Relaxed surfaces of Ni2Cu10AgAu11 (P4/mmm)

Miller indices refer to the conventional cell with roughly a = 5.6 Å, c = 21.6 Å. A slab's termination, or an adsorbate's site, needn't be the most stable one. Unless it was free, the lattice is the bulk crystal's, which may come from another functional.

A (001) slab (2 Ag, 22 Au, 20 Cu and 4 Ni atoms), relaxed in r2SCAN with the first 24 atoms held:
48
Lattice="5.7087 0 0 0 5.7087 0 0 0 33.4987" pbc="T T F"
Cu 0 0 12.537
Cu 2.854 0 12.537
Cu 0 2.854 12.537
Cu 2.854 2.854 12.537
Au 1.426 1.426 14.322
Au 4.282 1.426 14.322
Au 1.426 4.282 14.322
Au 4.282 4.282 14.322
Cu 0 0 16.116
Cu 2.854 0 16.109
Cu 0 2.854 16.109
Cu 2.854 2.854 16.099
Au 1.429 1.429 17.873
Au 4.28 1.429 17.873
Au 1.429 4.28 17.873
Au 4.28 4.28 17.873
Ag 0 0 20
Au 2.854 0 20.06
Au 0 2.854 20.06
Au 2.854 2.854 20.061
Cu 1.423 1.423 21.788
Cu 4.286 1.423 21.788
Cu 1.423 4.286 21.788
Cu 4.286 4.286 21.788
Au 1.428 1.428 7.233
Au 4.281 1.428 7.233
Au 1.428 4.281 7.233
Au 4.281 4.281 7.233
Cu 0 0 8.956
Cu 2.854 0 8.956
Cu 0 2.854 8.956
Cu 2.854 2.854 8.957
Au 1.427 1.427 10.754
Au 4.282 1.427 10.754
Au 1.427 4.282 10.754
Au 4.282 4.282 10.754
Ni 0 0 23.134
Ni 2.854 0 23.132
Ni 0 2.854 23.132
Ni 2.854 2.854 23.138
Cu 1.417 1.417 24.524
Cu 4.291 1.417 24.524
Cu 1.417 4.291 24.524
Cu 4.291 4.291 24.524
Au 2.854 0 26.216
Au 0 2.854 26.216
Au 2.854 2.854 26.236
Ag 0 0 26.342
